Relaxed surfaces of AlSe (P-62c)

Miller indices refer to the conventional cell with roughly a = 9.9 Å, c = 17.0 Å. A slab's termination, or an adsorbate's site, needn't be the most stable one. Unless it was free, the lattice is the bulk crystal's, which may come from another functional.

A (0001) slab (28 Al and 28 Se atoms), relaxed in r2SCAN+rVV10:
56
Lattice="9.9028 0 0 -4.9514 8.5761 0 0 0 27.3268" pbc="T T F"
Se 5.656 0.818 6.966
Se -0.705 2.047 6.977
Se 2.832 3.269 6.966
Se 6.366 4.489 6.966
Se 0 5.717 6.969
Se 3.531 6.943 6.977
Se -2.827 8.163 6.977
Al 7.777 0.414 8.115
Al 1.422 1.634 8.115
Al 4.951 2.859 8.118
Al -1.417 4.09 8.12
Al 2.118 5.304 8.12
Al 5.656 6.528 8.115
Al -0.7 7.758 8.12
Al 7.775 0.418 10.69
Al 1.426 1.634 10.69
Al 4.951 2.859 10.699
Al -1.417 4.095 10.701
Al 2.114 5.301 10.701
Al 5.653 6.524 10.69
Al -0.696 7.756 10.701
Se -0.697 2.046 11.826
Se 3.528 6.949 11.826
Se -2.83 8.157 11.826
Se 5.66 0.822 11.853
Se 2.834 3.263 11.853
Se 6.361 4.49 11.853
Se 0 5.717 11.863
Se 2.121 0.419 15.501
Se 8.479 1.627 15.501
Se 4.951 2.859 15.464
Se 1.409 4.086 15.474
Se -2.118 5.313 15.474
Se 4.254 6.53 15.501
Se 0.708 7.754 15.474
Al 4.255 0.82 16.626
Al 0.702 2.052 16.637
Al 7.065 3.275 16.626
Al 3.534 4.481 16.626
Al 0 5.717 16.628
Al -3.525 6.942 16.637
Al 2.823 8.158 16.637
Al 4.251 0.818 19.206
Al 0.704 2.049 19.212
Al 7.069 3.272 19.206
Al 3.534 4.486 19.206
Al 0 5.717 19.209
Al -3.53 6.942 19.212
Al 2.825 8.162 19.212
Se 2.125 0.413 20.35
Se 8.483 1.634 20.35
Se 4.247 6.529 20.35
Se 4.951 2.859 20.358
Se 1.415 4.087 20.361
Se -2.119 5.307 20.361
Se 0.704 7.758 20.361
